Relaxed structures from a DFT study of these cases, among others:
- a bilayer of α-In2Se3-type Ga2Se3 (fourfold side up) on α-In2Se3-type Ga2Se3 (fourfold side down) in AbBcA BcAaB stacking; sites lettered from the bottom, anions in capitals
- a bilayer of α-In2Se3-type Ga2Se3 (fourfold side up) on α-In2Se3-type Ga2Se3 (fourfold side down) in AbBcA CaBbC stacking; sites lettered from the bottom, anions in capitals
- a bilayer of α-In2Se3-type Ga2Se3 (fourfold side up) on α-In2Se3-type Ga2Se3 (fourfold side down) midway between AbBcA BcAaB and AbBcA CaBbC stacking; sites lettered from the bottom, anions in capitals
- a bilayer of α-In2Se3-type Ga2Se3 (fourfold side up) on α-In2Se3-type Ga2Se3 (fourfold side down) in AbBcA AbCcA stacking; sites lettered from the bottom, anions in capitals
- a bilayer of α-In2Se3-type Ga2Se3 (fourfold side up) on α-In2Se3-type Ga2Se3 (fourfold side down) sliding from AbBcA BcAaB to AbBcA CaBbC stacking; sites lettered from the bottom, anions in capitals
- a bilayer of α-In2Se3-type Ga2Se3 (fourfold side up) on α-In2Se3-type Ga2Se3 (fourfold side down) with its upper layer shifted 1/6 of the cell's long diagonal from AbBcA AbCcA stacking; sites lettered from the bottom, anions in capitals
- a bilayer of α-In2Se3-type Ga2Se3 (fourfold side up) on α-In2Se3-type Ga2Se3 (fourfold side down) with its upper layer shifted 5/12 of the cell's long diagonal from AbBcA AbCcA stacking; sites lettered from the bottom, anions in capitals
- a bilayer of α-In2Se3-type Ga2Se3 (fourfold side up) on α-In2Se3-type Ga2Se3 (fourfold side down) with its upper layer shifted 7/12 of the cell's long diagonal from AbBcA AbCcA stacking; sites lettered from the bottom, anions in capitals

They can include metastable forms, forms that only their symmetry keeps from distorting, and reference structures, such as a clean host or a free molecule. Many lattices were held, and may come from another functional.

A free-standing sheet (4 Ga and 6 Se atoms), relaxed in r2SCAN+rVV10:
10
Lattice="3.2704 -1.8882 0 3.2704 1.8882 0 0 0 30" pbc="T T F"
Se 0 0 6.749
Ga 2.18 0 7.882
Se 2.18 0 10.205
Ga 4.361 0 11.805
Se 0 0 13.04
Se 0 0 16.96
Ga 2.18 0 18.195
Se 4.361 0 19.795
Ga 4.361 0 22.118
Se 0 0 23.251

A free-standing sheet (4 Ga and 6 Se atoms), relaxed in r2SCAN+rVV10 with the layers' lateral shift held:
10
Lattice="3.2704 -1.8882 0 3.2704 1.8882 0 0 0 30" pbc="T T F"
Se 0.154 0 6.987
Ga 2.334 0 8.119
Se 2.174 0 10.437
Ga 4.217 0 12.05
Se 6.384 0 13.282
Se 1.247 0 16.718
Ga 3.414 0 17.95
Se 5.457 0 19.563
Ga 5.297 0 21.881
Se 0.937 0 23.013

A free-standing sheet (4 Ga and 6 Se atoms), relaxed in r2SCAN+rVV10:
10
Lattice="3.2704 -1.8882 0 3.2704 1.8882 0 0 0 30" pbc="T T F"
Se 0 0 7.115
Ga 2.18 0 8.247
Se 2.18 0 10.571
Ga 4.361 0 12.171
Se 0 0 13.405
Se 2.18 0 16.595
Ga 4.361 0 17.829
Se 0 0 19.429
Ga 0 0 21.753
Se 2.18 0 22.885

A free-standing sheet (4 Ga and 6 Se atoms), relaxed in r2SCAN+rVV10 with the layers' lateral shift held:
10
Lattice="3.2704 -1.8882 0 3.2704 1.8882 0 0 0 30" pbc="T T F"
Se 6.524 0 7.076
Ga 2.165 0 8.208
Se 2.178 0 10.532
Ga 4.374 0 12.133
Se 0.021 0 13.367
Se 2.704 0 16.633
Ga 4.892 0 17.867
Se 0.547 0 19.468
Ga 0.561 0 21.792
Se 2.742 0 22.924

A free-standing sheet (4 Ga and 6 Se atoms), relaxed in r2SCAN+rVV10 with the layers' lateral shift held:
10
Lattice="3.2704 -1.8882 0 3.2704 1.8882 0 0 0 30" pbc="T T F"
Se 6.534 0 7.032
Ga 2.173 0 8.164
Se 2.18 0 10.488
Ga 4.365 0 12.088
Se 0.009 0 13.322
Se 3.261 0 16.678
Ga 5.446 0 17.912
Se 1.091 0 19.512
Ga 1.097 0 21.836
Se 3.277 0 22.968

A free-standing sheet (4 Ga and 6 Se atoms), relaxed in r2SCAN+rVV10 with the layers' lateral shift held:
10
Lattice="3.2704 -1.8882 0 3.2704 1.8882 0 0 0 30" pbc="T T F"
Se 0.03 0 7.053
Ga 2.211 0 8.185
Se 2.177 0 10.509
Ga 4.332 0 12.109
Se 6.512 0 13.342
Se 3.845 0 16.658
Ga 6.024 0 17.891
Se 1.638 0 19.491
Ga 1.605 0 21.815
Se 3.785 0 22.947

A free-standing sheet (4 Ga and 6 Se atoms), relaxed in r2SCAN+rVV10:
10
Lattice="3.2704 -1.8882 0 3.2704 1.8882 0 0 0 30" pbc="T T F"
Se 0 0 7.071
Ga 2.18 0 8.203
Se 2.18 0 10.527
Ga 4.361 0 12.126
Se 0 0 13.36
Se 4.361 0 16.64
Ga 0 0 17.874
Se 2.18 0 19.473
Ga 2.18 0 21.797
Se 4.361 0 22.929

A free-standing sheet (4 Ga and 6 Se atoms), relaxed in r2SCAN+rVV10 with the layers' lateral shift held:
10
Lattice="3.2704 -1.8882 0 3.2704 1.8882 0 0 0 30" pbc="T T F"
Se 6.432 0 6.926
Ga 2.071 0 8.059
Se 2.191 0 10.379
Ga 4.464 0 11.985
Se 0.103 0 13.219
Se 5.347 0 16.781
Ga 0.986 0 18.015
Se 3.26 0 19.621
Ga 3.38 0 21.941
Se 5.559 0 23.074

A free-standing sheet (4 Ga and 6 Se atoms), relaxed in rev-vdW-DF2:
10
Lattice="3.2977 -1.9039 0 3.2977 1.9039 0 0 0 30" pbc="T T F"
Se 0 0 6.719
Ga 2.198 0 7.873
Se 2.198 0 10.227
Ga 4.397 0 11.828
Se 0 0 13.085
Se 0 0 16.915
Ga 2.198 0 18.172
Se 4.397 0 19.773
Ga 4.397 0 22.127
Se 0 0 23.281

A free-standing sheet (4 Ga and 6 Se atoms), relaxed in rev-vdW-DF2 with the layers' lateral shift held:
10
Lattice="3.2977 -1.9039 0 3.2977 1.9039 0 0 0 30" pbc="T T F"
Se 0.249 0 7.029
Ga 2.449 0 8.183
Se 2.181 0 10.52
Ga 4.167 0 12.153
Se 6.343 0 13.406
Se 1.352 0 16.594
Ga 3.527 0 17.847
Se 5.514 0 19.48
Ga 5.245 0 21.817
Se 0.85 0 22.971

A free-standing sheet (4 Ga and 6 Se atoms), relaxed in rev-vdW-DF2:
10
Lattice="3.2977 -1.9039 0 3.2977 1.9039 0 0 0 30" pbc="T T F"
Se 0 0 7.121
Ga 2.198 0 8.275
Se 2.198 0 10.629
Ga 4.397 0 12.229
Se 0 0 13.486
Se 2.198 0 16.514
Ga 4.397 0 17.771
Se 0 0 19.371
Ga 0 0 21.725
Se 2.198 0 22.879

A free-standing sheet (4 Ga and 6 Se atoms), relaxed in rev-vdW-DF2 with the layers' lateral shift held:
10
Lattice="3.2977 -1.9039 0 3.2977 1.9039 0 0 0 30" pbc="T T F"
Se 6.517 0 7.092
Ga 2.12 0 8.246
Se 2.209 0 10.598
Ga 4.469 0 12.201
Se 0.076 0 13.459
Se 2.673 0 16.541
Ga 4.875 0 17.799
Se 0.539 0 19.402
Ga 0.629 0 21.754
Se 2.827 0 22.908

A free-standing sheet (4 Ga and 6 Se atoms), relaxed in rev-vdW-DF2 with the layers' lateral shift held:
10
Lattice="3.2977 -1.9039 0 3.2977 1.9039 0 0 0 30" pbc="T T F"
Se 6.547 0 7.025
Ga 2.15 0 8.179
Se 2.204 0 10.533
Ga 4.44 0 12.134
Se 0.048 0 13.391
Se 3.25 0 16.609
Ga 5.453 0 17.866
Se 1.093 0 19.467
Ga 1.148 0 21.821
Se 3.346 0 22.975

A free-standing sheet (4 Ga and 6 Se atoms), relaxed in rev-vdW-DF2 with the layers' lateral shift held:
10
Lattice="3.2977 -1.9039 0 3.2977 1.9039 0 0 0 30" pbc="T T F"
Se 0.026 0 7.026
Ga 2.225 0 8.181
Se 2.196 0 10.535
Ga 4.372 0 12.134
Se 6.57 0 13.391
Se 3.872 0 16.609
Ga 6.071 0 17.866
Se 1.652 0 19.465
Ga 1.622 0 21.819
Se 3.821 0 22.974

A free-standing sheet (4 Ga and 6 Se atoms), relaxed in rev-vdW-DF2:
10
Lattice="3.2977 -1.9039 0 3.2977 1.9039 0 0 0 30" pbc="T T F"
Se 0 0 7.052
Ga 2.198 0 8.206
Se 2.198 0 10.561
Ga 4.397 0 12.159
Se 0 0 13.416
Se 4.397 0 16.584
Ga 0 0 17.841
Se 2.198 0 19.439
Ga 2.198 0 21.794
Se 4.397 0 22.948

A free-standing sheet (4 Ga and 6 Se atoms), relaxed in rev-vdW-DF2 with the layers' lateral shift held:
10
Lattice="3.2977 -1.9039 0 3.2977 1.9039 0 0 0 30" pbc="T T F"
Se 6.492 0 6.903
Ga 2.095 0 8.057
Se 2.211 0 10.408
Ga 4.493 0 12.013
Se 0.099 0 13.27
Se 5.397 0 16.73
Ga 1.004 0 17.987
Se 3.285 0 19.592
Ga 3.401 0 21.943
Se 5.6 0 23.097

A free-standing sheet (4 Ga and 6 Se atoms), relaxed in optB86b-vdW:
10
Lattice="3.2911 -1.9001 0 3.2911 1.9001 0 0 0 30" pbc="T T F"
Se 0 0 6.725
Ga 2.194 0 7.882
Se 2.194 0 10.233
Ga 4.388 0 11.832
Se 0 0 13.09
Se 0 0 16.91
Ga 2.194 0 18.168
Se 4.388 0 19.767
Ga 4.388 0 22.118
Se 0 0 23.275

A free-standing sheet (4 Ga and 6 Se atoms), relaxed in optB86b-vdW with the layers' lateral shift held:
10
Lattice="3.2911 -1.9001 0 3.2911 1.9001 0 0 0 30" pbc="T T F"
Se 0.23 0 7.016
Ga 2.425 0 8.171
Se 2.175 0 10.508
Ga 4.178 0 12.135
Se 6.351 0 13.389
Se 1.329 0 16.611
Ga 3.502 0 17.865
Se 5.504 0 19.492
Ga 5.254 0 21.829
Se 0.867 0 22.984

A free-standing sheet (4 Ga and 6 Se atoms), relaxed in optB86b-vdW:
10
Lattice="3.2911 -1.9001 0 3.2911 1.9001 0 0 0 30" pbc="T T F"
Se 0 0 7.12
Ga 2.194 0 8.276
Se 2.194 0 10.627
Ga 4.388 0 12.226
Se 0 0 13.484
Se 2.194 0 16.516
Ga 4.388 0 17.774
Se 0 0 19.373
Ga 0 0 21.724
Se 2.194 0 22.88

A free-standing sheet (4 Ga and 6 Se atoms), relaxed in optB86b-vdW with the layers' lateral shift held:
10
Lattice="3.2911 -1.9001 0 3.2911 1.9001 0 0 0 30" pbc="T T F"
Se 6.504 0 7.088
Ga 2.116 0 8.244
Se 2.205 0 10.594
Ga 4.459 0 12.195
Se 0.074 0 13.453
Se 2.668 0 16.547
Ga 4.866 0 17.805
Se 0.538 0 19.406
Ga 0.627 0 21.756
Se 2.821 0 22.912

A free-standing sheet (4 Ga and 6 Se atoms), relaxed in optB86b-vdW with the layers' lateral shift held:
10
Lattice="3.2911 -1.9001 0 3.2911 1.9001 0 0 0 30" pbc="T T F"
Se 6.536 0 7.023
Ga 2.147 0 8.179
Se 2.2 0 10.53
Ga 4.43 0 12.129
Se 0.046 0 13.387
Se 3.245 0 16.613
Ga 5.444 0 17.871
Se 1.091 0 19.47
Ga 1.144 0 21.821
Se 3.338 0 22.977

A free-standing sheet (4 Ga and 6 Se atoms), relaxed in optB86b-vdW with the layers' lateral shift held:
10
Lattice="3.2911 -1.9001 0 3.2911 1.9001 0 0 0 30" pbc="T T F"
Se 0.026 0 7.025
Ga 2.22 0 8.181
Se 2.191 0 10.533
Ga 4.364 0 12.131
Se 6.558 0 13.389
Se 3.864 0 16.611
Ga 6.058 0 17.869
Se 1.649 0 19.467
Ga 1.62 0 21.819
Se 3.814 0 22.975

A free-standing sheet (4 Ga and 6 Se atoms), relaxed in optB86b-vdW:
10
Lattice="3.2911 -1.9001 0 3.2911 1.9001 0 0 0 30" pbc="T T F"
Se 0 0 7.054
Ga 2.194 0 8.21
Se 2.194 0 10.562
Ga 4.388 0 12.159
Se 0 0 13.416
Se 4.388 0 16.584
Ga 0 0 17.841
Se 2.194 0 19.438
Ga 2.194 0 21.79
Se 4.388 0 22.946

A free-standing sheet (4 Ga and 6 Se atoms), relaxed in optB86b-vdW with the layers' lateral shift held:
10
Lattice="3.2911 -1.9001 0 3.2911 1.9001 0 0 0 30" pbc="T T F"
Se 6.475 0 6.91
Ga 2.087 0 8.066
Se 2.208 0 10.414
Ga 4.487 0 12.017
Se 0.102 0 13.275
Se 5.383 0 16.725
Ga 0.998 0 17.983
Se 3.277 0 19.586
Ga 3.398 0 21.934
Se 5.592 0 23.09

A free-standing sheet (4 Ga and 6 Se atoms), relaxed in LDA:
10
Lattice="3.2352 -1.8678 0 3.2352 1.8678 0 0 0 30" pbc="T T F"
Se 0 0 6.85
Ga 2.157 0 7.986
Se 2.157 0 10.304
Ga 4.314 0 11.87
Se 0 0 13.11
Se 0 0 16.89
Ga 2.157 0 18.13
Se 4.314 0 19.696
Ga 4.314 0 22.014
Se 0 0 23.15

A free-standing sheet (4 Ga and 6 Se atoms), relaxed in LDA with the layers' lateral shift held:
10
Lattice="3.2352 -1.8678 0 3.2352 1.8678 0 0 0 30" pbc="T T F"
Se 0.146 0 7.107
Ga 2.302 0 8.244
Se 2.143 0 10.556
Ga 4.183 0 12.132
Se 6.324 0 13.372
Se 1.225 0 16.628
Ga 3.365 0 17.868
Se 5.406 0 19.444
Ga 5.246 0 21.756
Se 0.933 0 22.893

A free-standing sheet (4 Ga and 6 Se atoms), relaxed in LDA:
10
Lattice="3.2352 -1.8678 0 3.2352 1.8678 0 0 0 30" pbc="T T F"
Se 0 0 7.287
Ga 2.157 0 8.424
Se 2.157 0 10.743
Ga 4.314 0 12.307
Se 0 0 13.55
Se 2.157 0 16.45
Ga 4.314 0 17.693
Se 0 0 19.257
Ga 0 0 21.576
Se 2.157 0 22.713

A free-standing sheet (4 Ga and 6 Se atoms), relaxed in LDA with the layers' lateral shift held:
10
Lattice="3.2352 -1.8678 0 3.2352 1.8678 0 0 0 30" pbc="T T F"
Se 6.401 0 7.247
Ga 2.088 0 8.384
Se 2.167 0 10.701
Ga 4.375 0 12.268
Se 0.067 0 13.511
Se 2.629 0 16.489
Ga 4.792 0 17.732
Se 0.529 0 19.299
Ga 0.608 0 21.616
Se 2.765 0 22.753

A free-standing sheet (4 Ga and 6 Se atoms), relaxed in LDA with the layers' lateral shift held:
10
Lattice="3.2352 -1.8678 0 3.2352 1.8678 0 0 0 30" pbc="T T F"
Se 6.427 0 7.176
Ga 2.114 0 8.313
Se 2.163 0 10.631
Ga 4.351 0 12.197
Se 0.042 0 13.438
Se 3.193 0 16.562
Ga 5.354 0 17.803
Se 1.072 0 19.369
Ga 1.122 0 21.687
Se 3.278 0 22.824

A free-standing sheet (4 Ga and 6 Se atoms), relaxed in LDA with the layers' lateral shift held:
10
Lattice="3.2352 -1.8678 0 3.2352 1.8678 0 0 0 30" pbc="T T F"
Se 0.004 0 7.179
Ga 2.16 0 8.316
Se 2.157 0 10.634
Ga 4.31 0 12.199
Se 6.466 0 13.439
Se 3.779 0 16.561
Ga 5.935 0 17.801
Se 1.617 0 19.366
Ga 1.614 0 21.684
Se 3.77 0 22.821

A free-standing sheet (4 Ga and 6 Se atoms), relaxed in LDA:
10
Lattice="3.2352 -1.8678 0 3.2352 1.8678 0 0 0 30" pbc="T T F"
Se 0 0 7.212
Ga 2.157 0 8.348
Se 2.157 0 10.667
Ga 4.314 0 12.231
Se 0 0 13.472
Se 4.314 0 16.528
Ga 0 0 17.769
Se 2.157 0 19.333
Ga 2.157 0 21.652
Se 4.314 0 22.788

A free-standing sheet (4 Ga and 6 Se atoms), relaxed in LDA with the layers' lateral shift held:
10
Lattice="3.2352 -1.8678 0 3.2352 1.8678 0 0 0 30" pbc="T T F"
Se 6.406 0 7.025
Ga 2.093 0 8.162
Se 2.164 0 10.479
Ga 4.372 0 12.047
Se 0.063 0 13.286
Se 5.329 0 16.714
Ga 1.02 0 17.953
Se 3.228 0 19.521
Ga 3.299 0 21.838
Se 5.456 0 22.975

A free-standing sheet (4 Ga and 6 Se atoms), relaxed in r2SCAN+rVV10 with the layers' lateral shift held:
10
Lattice="3.2704 -1.8882 0 3.2704 1.8882 0 0 0 30" pbc="T T F"
Se 3.255 1.797 7.008
Ga 2.165 -0.091 8.14
Se 2.179 0.006 10.462
Ga 4.373 0.087 12.066
Se 3.289 -1.799 13.3
Se 3.252 0.383 16.7
Ga 5.438 0.385 17.934
Se 1.091 0.466 19.538
Ga 1.105 0.563 21.86
Se 3.285 0.563 22.992
